Relaxed structures from a DFT study of Hf(OMe)4 adsorbed on Mo(110), with half a layer of O in threefold hollows (2×1)

They can include metastable forms and reference structures, such as a clean host or a free molecule. Learned potentials proposed many of the starting structures, and made any amorphous part.

A slab (C4H12HfMo64O12), relaxed in r2SCAN+rVV10 with the first 32 atoms held:
93
Lattice="10.8912 0 0 -3.6304 10.2683 0 0 0 32" pbc="T T F"
Mo 0.908 1.284 5
Mo 3.63 1.284 5
Mo 6.353 1.284 5
Mo 9.076 1.284 5
Mo 0 3.851 5
Mo 2.723 3.851 5
Mo 5.446 3.851 5
Mo 8.168 3.851 5
Mo -0.908 6.418 5
Mo 1.815 6.418 5
Mo 4.538 6.418 5
Mo 7.261 6.418 5
Mo -1.815 8.985 5
Mo 0.908 8.985 5
Mo 3.63 8.985 5
Mo 6.353 8.985 5
Mo 0 0 7.223
Mo 2.723 0 7.223
Mo 5.446 0 7.223
Mo 8.168 0 7.223
Mo -0.908 2.567 7.223
Mo 1.815 2.567 7.223
Mo 4.538 2.567 7.223
Mo 7.261 2.567 7.223
Mo -1.815 5.134 7.223
Mo 0.908 5.134 7.223
Mo 3.63 5.134 7.223
Mo 6.353 5.134 7.223
Mo -2.723 7.701 7.223
Mo 0 7.701 7.223
Mo 2.723 7.701 7.223
Mo 5.446 7.701 7.223
Mo 3.609 1.286 9.422
Mo 9.055 1.3 9.423
Mo 2.712 3.877 9.447
Mo 8.144 3.869 9.431
Mo 1.823 6.418 9.444
Mo 7.262 6.428 9.432
Mo 0.893 9.001 9.427
Mo 6.333 9.016 9.407
Mo 0.904 1.293 9.478
Mo 6.344 1.291 9.484
Mo -0.022 3.872 9.489
Mo 5.421 3.869 9.481
Mo -0.908 6.424 9.493
Mo 4.542 6.424 9.496
Mo -1.819 8.993 9.472
Mo 3.62 8.997 9.479
Mo 5.334 0.071 11.637
Mo 10.778 0.07 11.631
Mo 4.399 2.614 11.591
Mo 9.841 2.646 11.618
Mo 2.625 7.755 11.618
Mo 8.074 7.84 11.58
Mo 1.801 2.509 11.674
Mo 7.251 2.537 11.674
Mo 0.913 5.082 11.685
Mo 6.428 5.194 11.666
Mo 8.951 5.152 11.716
Mo 0.028 7.65 11.689
Mo 5.463 7.711 11.653
Mo -0.883 10.236 11.69
Mo 4.547 10.249 11.691
Mo 3.454 5.124 11.839
O 1.291 0.89 12.814
O 6.745 0.918 12.818
O 0.377 3.447 12.807
O 5.838 3.493 12.838
O -0.465 6.038 12.84
O -1.38 8.612 12.803
O 4.041 8.62 12.804
O 5.072 6.135 12.883
O 7.504 5.282 13.768
O 3.526 4.562 13.949
H 7.43 7.336 14.238
H -1.856 6.563 14.378
H 2.461 2.847 14.488
C 7.968 6.421 14.532
Hf 5.517 4.783 14.595
C 2.594 3.89 14.799
H 1.626 4.391 14.757
H 6.107 1.321 15.214
H 4.636 8.103 15.266
H 7.779 6.247 15.594
O 5.687 3.267 15.745
H 2.969 3.906 15.825
O 5.274 6.228 15.838
C 5.788 1.91 16.079
C 5.061 7.579 16.129
H 4.819 1.535 16.426
H 6.007 8.062 16.401
H 6.515 1.778 16.886
H 4.375 7.678 16.976

A slab (C4H12HfMo64O12), relaxed in r2SCAN+rVV10 with the first 32 atoms held:
93
Lattice="10.8912 0 0 -3.6304 10.2683 0 0 0 32" pbc="T T F"
Mo 0.908 1.284 5
Mo 3.63 1.284 5
Mo 6.353 1.284 5
Mo 9.076 1.284 5
Mo 0 3.851 5
Mo 2.723 3.851 5
Mo 5.446 3.851 5
Mo 8.168 3.851 5
Mo -0.908 6.418 5
Mo 1.815 6.418 5
Mo 4.538 6.418 5
Mo 7.261 6.418 5
Mo -1.815 8.985 5
Mo 0.908 8.985 5
Mo 3.63 8.985 5
Mo 6.353 8.985 5
Mo 0 0 7.223
Mo 2.723 0 7.223
Mo 5.446 0 7.223
Mo 8.168 0 7.223
Mo -0.908 2.567 7.223
Mo 1.815 2.567 7.223
Mo 4.538 2.567 7.223
Mo 7.261 2.567 7.223
Mo -1.815 5.134 7.223
Mo 0.908 5.134 7.223
Mo 3.63 5.134 7.223
Mo 6.353 5.134 7.223
Mo -2.723 7.701 7.223
Mo 0 7.701 7.223
Mo 2.723 7.701 7.223
Mo 5.446 7.701 7.223
Mo 3.616 1.303 9.433
Mo 9.057 1.312 9.411
Mo 2.705 3.862 9.438
Mo 8.151 3.859 9.413
Mo 7.24 6.435 9.422
Mo 0.902 8.992 9.434
Mo 6.351 8.997 9.43
Mo 0.904 1.292 9.472
Mo 6.345 1.292 9.48
Mo -0.001 3.859 9.477
Mo 5.427 3.862 9.487
Mo -0.93 6.438 9.477
Mo 1.812 6.442 9.451
Mo 4.515 6.426 9.496
Mo -1.817 8.995 9.492
Mo 3.637 8.993 9.494
Mo 5.344 0.04 11.628
Mo 10.793 0.135 11.587
Mo 9.866 2.632 11.629
Mo 4.418 2.67 11.637
Mo 0.871 5.078 11.642
Mo 6.387 5.09 11.645
Mo 8.94 5.21 11.612
Mo 1.832 2.542 11.695
Mo 7.273 2.527 11.69
Mo 3.487 5.182 11.707
Mo -0.003 7.662 11.685
Mo 2.547 7.73 11.733
Mo 8.068 7.739 11.689
Mo 5.536 7.768 11.666
Mo -0.879 10.227 11.696
Mo 4.546 10.255 11.668
O 1.331 0.912 12.807
O 6.746 0.905 12.813
O 0.381 3.466 12.815
O 5.864 3.484 12.811
O -0.526 6.028 12.802
O 5.054 6.042 12.812
O -1.393 8.62 12.845
O 4.115 8.639 12.882
O 2.787 6.518 13.674
O 6.535 7.859 13.827
H 6.41 9.915 14.259
H 1.266 5.316 14.463
H -2.869 9.171 14.462
Hf 4.63 7.199 14.568
C 6.951 9.012 14.584
C 1.781 6.253 14.68
H 1.054 7.065 14.709
H 6.957 0.147 15.14
H 5.659 3.846 15.305
H 6.733 8.855 15.646
O 5.015 5.75 15.75
H 2.271 6.165 15.655
O 4.029 8.579 15.765
C 3.586 9.874 16.056
C 5.41 4.473 16.167
H 8 0.162 16.582
H 4.603 3.997 16.732
H 2.706 9.835 16.706
H 6.286 4.547 16.817

A slab (C4H12HfMo64O12), relaxed in r2SCAN+rVV10 with the first 32 atoms held:
93
Lattice="10.8912 0 0 -3.6304 10.2683 0 0 0 32" pbc="T T F"
Mo 0.908 1.284 5
Mo 3.63 1.284 5
Mo 6.353 1.284 5
Mo 9.076 1.284 5
Mo 0 3.851 5
Mo 2.723 3.851 5
Mo 5.446 3.851 5
Mo 8.168 3.851 5
Mo -0.908 6.418 5
Mo 1.815 6.418 5
Mo 4.538 6.418 5
Mo 7.261 6.418 5
Mo -1.815 8.985 5
Mo 0.908 8.985 5
Mo 3.63 8.985 5
Mo 6.353 8.985 5
Mo 0 0 7.223
Mo 2.723 0 7.223
Mo 5.446 0 7.223
Mo 8.168 0 7.223
Mo -0.908 2.567 7.223
Mo 1.815 2.567 7.223
Mo 4.538 2.567 7.223
Mo 7.261 2.567 7.223
Mo -1.815 5.134 7.223
Mo 0.908 5.134 7.223
Mo 3.63 5.134 7.223
Mo 6.353 5.134 7.223
Mo -2.723 7.701 7.223
Mo 0 7.701 7.223
Mo 2.723 7.701 7.223
Mo 5.446 7.701 7.223
Mo 3.616 1.303 9.433
Mo 9.057 1.311 9.412
Mo 2.705 3.862 9.438
Mo 8.151 3.859 9.413
Mo 7.24 6.434 9.422
Mo 0.902 8.992 9.434
Mo 6.35 8.998 9.43
Mo 0.903 1.292 9.473
Mo 6.344 1.292 9.48
Mo -0.001 3.859 9.477
Mo 5.427 3.862 9.487
Mo -0.93 6.438 9.477
Mo 1.812 6.441 9.451
Mo 4.515 6.425 9.497
Mo -1.817 8.995 9.492
Mo 3.637 8.992 9.494
Mo 5.343 0.04 11.628
Mo 10.792 0.134 11.588
Mo 9.865 2.632 11.629
Mo 4.418 2.671 11.637
Mo 0.869 5.078 11.642
Mo 6.387 5.09 11.645
Mo 8.94 5.21 11.612
Mo 1.831 2.542 11.695
Mo 7.273 2.527 11.689
Mo 3.487 5.181 11.709
Mo -0.004 7.662 11.685
Mo 2.546 7.73 11.732
Mo 8.069 7.741 11.686
Mo 5.536 7.768 11.668
Mo -0.879 10.227 11.697
Mo 4.546 10.254 11.669
O 1.33 0.912 12.807
O 6.746 0.904 12.814
O 0.381 3.465 12.815
O 5.865 3.484 12.811
O -0.526 6.028 12.802
O 5.054 6.042 12.812
O -1.395 8.62 12.845
O 4.111 8.636 12.882
O 2.786 6.504 13.667
O 6.526 7.861 13.835
H 6.402 9.919 14.255
H 1.268 5.295 14.451
H -2.88 9.173 14.471
Hf 4.623 7.196 14.569
C 6.94 9.017 14.588
C 1.782 6.231 14.673
H 1.054 7.041 14.709
H 6.897 0.12 15.136
H 5.71 3.86 15.306
H 2.275 6.136 15.646
H 6.715 8.866 15.65
O 5.011 5.746 15.749
O 3.986 8.559 15.765
C 3.475 9.83 16.055
C 5.411 4.469 16.165
H 2.549 9.741 16.632
H 7.826 0.128 16.655
H 4.586 3.97 16.683
H 6.253 4.549 16.857

A slab (C4H12HfMo64O12), relaxed in r2SCAN+rVV10 with the first 32 atoms held:
93
Lattice="10.8912 0 0 -3.6304 10.2683 0 0 0 32" pbc="T T F"
Mo 0.908 1.284 5
Mo 3.63 1.284 5
Mo 6.353 1.284 5
Mo 9.076 1.284 5
Mo 0 3.851 5
Mo 2.723 3.851 5
Mo 5.446 3.851 5
Mo 8.168 3.851 5
Mo -0.908 6.418 5
Mo 1.815 6.418 5
Mo 4.538 6.418 5
Mo 7.261 6.418 5
Mo -1.815 8.985 5
Mo 0.908 8.985 5
Mo 3.63 8.985 5
Mo 6.353 8.985 5
Mo 0 0 7.223
Mo 2.723 0 7.223
Mo 5.446 0 7.223
Mo 8.168 0 7.223
Mo -0.908 2.567 7.223
Mo 1.815 2.567 7.223
Mo 4.538 2.567 7.223
Mo 7.261 2.567 7.223
Mo -1.815 5.134 7.223
Mo 0.908 5.134 7.223
Mo 3.63 5.134 7.223
Mo 6.353 5.134 7.223
Mo -2.723 7.701 7.223
Mo 0 7.701 7.223
Mo 2.723 7.701 7.223
Mo 5.446 7.701 7.223
Mo 3.611 1.3 9.449
Mo 9.063 1.308 9.415
Mo 2.709 3.819 9.417
Mo 8.147 3.874 9.435
Mo 7.237 6.44 9.432
Mo 1.793 6.459 9.417
Mo 4.547 6.461 9.431
Mo 6.34 9.007 9.425
Mo 0.894 1.278 9.478
Mo 6.338 1.306 9.493
Mo 0.002 3.856 9.478
Mo 5.447 3.856 9.494
Mo -0.916 6.427 9.484
Mo -1.817 8.988 9.482
Mo 0.917 8.989 9.451
Mo 3.634 8.999 9.487
Mo 3.514 5.266 11.421
Mo 5.338 0.079 11.618
Mo 10.792 0.099 11.616
Mo 9.881 2.652 11.617
Mo 8.953 5.221 11.63
Mo 8.026 7.769 11.645
Mo 7.272 2.547 11.693
Mo 0.903 5.09 11.666
Mo 6.33 5.092 11.717
Mo 5.423 7.642 11.69
Mo 0.005 7.657 11.684
Mo -0.902 10.223 11.683
Mo 4.561 10.237 11.67
Mo 1.86 2.553 11.754
Mo 4.449 2.599 11.755
Mo 2.592 7.679 11.865
O 1.309 0.877 12.834
O 6.776 0.905 12.807
O 0.375 3.468 12.818
O -0.502 6.031 12.815
O -1.419 8.588 12.807
O 5.906 3.481 12.885
O 4.854 5.942 12.911
O 4.143 8.7 12.854
O 3.286 3.027 13.579
O 2.466 7.033 13.922
Hf 3.254 5.127 14.327
H 3.142 1.115 14.407
C 3.519 2.104 14.676
H 1.039 8.217 14.843
H 4.591 2.06 14.88
C 2.1 7.965 14.943
H 2.707 8.869 14.85
H 6.438 5.952 14.991
O 1.731 4.729 15.397
H -0.183 5.478 15.371
H -0.047 3.717 15.496
H 2.979 2.465 15.553
O 4.649 5.138 15.643
H 6.545 4.348 15.746
C 0.397 4.664 15.816
C 6.036 5.316 15.789
H 2.264 7.517 15.927
H 6.248 5.785 16.753
H 0.345 4.734 16.907

A slab (C4H12HfMo64O12), relaxed in rev-vdW-DF2 with the first 32 atoms held:
93
Lattice="10.9054 0 0 -3.6351 10.2817 0 0 0 32.0416" pbc="T T F"
Mo 0.909 1.286 5.007
Mo 3.635 1.286 5.007
Mo 6.361 1.286 5.007
Mo 9.088 1.286 5.007
Mo 0 3.856 5.007
Mo 2.727 3.856 5.007
Mo 5.453 3.856 5.007
Mo 8.179 3.856 5.007
Mo -0.909 6.426 5.007
Mo 1.817 6.426 5.007
Mo 4.544 6.426 5.007
Mo 7.27 6.426 5.007
Mo -1.817 8.997 5.007
Mo 0.909 8.997 5.007
Mo 3.635 8.997 5.007
Mo 6.361 8.997 5.007
Mo 0 0 7.232
Mo 2.727 0 7.232
Mo 5.453 0 7.232
Mo 8.179 0 7.232
Mo -0.909 2.57 7.232
Mo 1.817 2.57 7.232
Mo 4.544 2.57 7.232
Mo 7.27 2.57 7.232
Mo -1.817 5.141 7.232
Mo 0.909 5.141 7.232
Mo 3.635 5.141 7.232
Mo 6.361 5.141 7.232
Mo -2.727 7.711 7.232
Mo 0 7.711 7.232
Mo 2.727 7.711 7.232
Mo 5.453 7.711 7.232
Mo 3.612 1.288 9.431
Mo 9.064 1.303 9.434
Mo 8.153 3.875 9.442
Mo 7.269 6.439 9.441
Mo 0.894 9.013 9.438
Mo 6.34 9.029 9.418
Mo 0.903 1.295 9.489
Mo 6.351 1.292 9.496
Mo -0.024 3.876 9.5
Mo 2.714 3.884 9.459
Mo 5.43 3.875 9.493
Mo -0.911 6.432 9.504
Mo 1.825 6.426 9.456
Mo 4.545 6.43 9.51
Mo -1.822 9.006 9.482
Mo 3.624 9.008 9.492
Mo 10.787 0.08 11.645
Mo 4.399 2.623 11.604
Mo 9.851 2.653 11.635
Mo 2.628 7.771 11.635
Mo 8.084 7.852 11.594
Mo 5.338 0.076 11.651
Mo 1.795 2.517 11.684
Mo 7.251 2.549 11.687
Mo 0.907 5.094 11.696
Mo 6.42 5.202 11.677
Mo 8.957 5.173 11.725
Mo 0.022 7.667 11.699
Mo 5.466 7.727 11.667
Mo -0.892 10.254 11.699
Mo 4.543 10.27 11.702
Mo 3.453 5.13 11.864
O 1.299 0.893 12.839
O 6.756 0.924 12.844
O 0.378 3.454 12.831
O -1.38 8.626 12.827
O 4.053 8.636 12.83
O 5.843 3.502 12.859
O -0.463 6.049 12.86
O 5.073 6.148 12.903
O 7.519 5.29 13.813
O 3.522 4.575 13.981
H 7.51 7.354 14.296
H 2.433 2.869 14.55
H -1.812 6.516 14.465
Hf 5.527 4.795 14.633
C 8.01 6.412 14.598
C 2.576 3.924 14.844
H 1.607 4.437 14.791
H 6.232 1.328 15.296
H 4.474 8.093 15.36
H 7.791 6.236 15.663
O 5.712 3.272 15.788
H 2.952 3.957 15.879
O 5.259 6.244 15.878
C 5.854 1.92 16.146
C 4.98 7.583 16.199
H 5.916 8.125 16.424
H 4.881 1.507 16.462
H 6.557 1.826 16.99
H 4.334 7.633 17.09

A slab (C4H12HfMo64O12), relaxed in vdW-DF2 with the first 32 atoms held:
93
Lattice="11.1831 0 0 -3.7277 10.5435 0 0 0 32.8576" pbc="T T F"
Mo 0.932 1.318 5.134
Mo 3.727 1.318 5.134
Mo 6.523 1.318 5.134
Mo 9.319 1.318 5.134
Mo 0 3.954 5.134
Mo 2.796 3.954 5.134
Mo 5.592 3.954 5.134
Mo 8.387 3.954 5.134
Mo -0.932 6.59 5.134
Mo 1.864 6.59 5.134
Mo 4.66 6.59 5.134
Mo 7.456 6.59 5.134
Mo -1.864 9.226 5.134
Mo 0.932 9.226 5.134
Mo 3.727 9.226 5.134
Mo 6.523 9.226 5.134
Mo 0 0 7.417
Mo 2.796 0 7.417
Mo 5.592 0 7.417
Mo 8.387 0 7.417
Mo -0.932 2.636 7.417
Mo 1.864 2.636 7.417
Mo 4.66 2.636 7.417
Mo 7.456 2.636 7.417
Mo -1.864 5.272 7.417
Mo 0.932 5.272 7.417
Mo 3.727 5.272 7.417
Mo 6.523 5.272 7.417
Mo -2.796 7.907 7.417
Mo 0 7.907 7.417
Mo 2.796 7.907 7.417
Mo 5.592 7.907 7.417
Mo 0.929 1.327 9.732
Mo 3.704 1.32 9.673
Mo 6.516 1.326 9.746
Mo 9.292 1.337 9.679
Mo -0.018 3.97 9.736
Mo 2.786 3.984 9.7
Mo 5.573 3.98 9.742
Mo 8.36 3.969 9.676
Mo -0.933 6.595 9.738
Mo 1.876 6.591 9.697
Mo 7.453 6.608 9.676
Mo -1.867 9.235 9.729
Mo 0.916 9.243 9.681
Mo 3.721 9.239 9.738
Mo 6.5 9.258 9.661
Mo 4.667 6.595 9.759
Mo 11.046 0.071 11.944
Mo 4.494 2.679 11.909
Mo 10.083 2.72 11.933
Mo 2.68 7.965 11.933
Mo 8.275 8.05 11.898
Mo 5.459 0.08 11.956
Mo 1.86 2.56 11.984
Mo 7.451 2.609 12.005
Mo 0.955 5.208 11.992
Mo 6.618 5.316 11.977
Mo 9.192 5.322 11.969
Mo 0.045 7.856 12.003
Mo 5.626 7.904 11.976
Mo -0.896 10.498 12.01
Mo 4.675 10.518 12.012
Mo 3.507 5.252 12.188
O 1.324 0.901 13.136
O 0.385 3.525 13.121
O -0.482 6.189 13.137
O -1.428 8.822 13.131
O 4.155 8.838 13.131
O 6.923 0.94 13.151
O 5.961 3.602 13.171
O 5.226 6.278 13.21
O 3.556 4.754 14.343
O 7.627 5.343 14.386
H 2.386 3.143 15.046
Hf 5.618 4.926 15.037
H 8.15 7.312 14.983
H 1.611 4.741 15.125
H -1.736 6.102 15.108
C 8.38 6.272 15.241
C 2.551 4.204 15.251
H 6.314 1.452 15.648
H 4.684 8.28 15.707
O 5.699 3.362 16.204
H 2.906 4.323 16.277
H 8.11 6.102 16.285
O 5.377 6.404 16.294
C 5.85 1.971 16.493
C 5.133 7.785 16.574
H 4.869 1.526 16.69
H 6.076 8.285 16.821
H 6.475 1.847 17.381
H 4.458 7.872 17.43
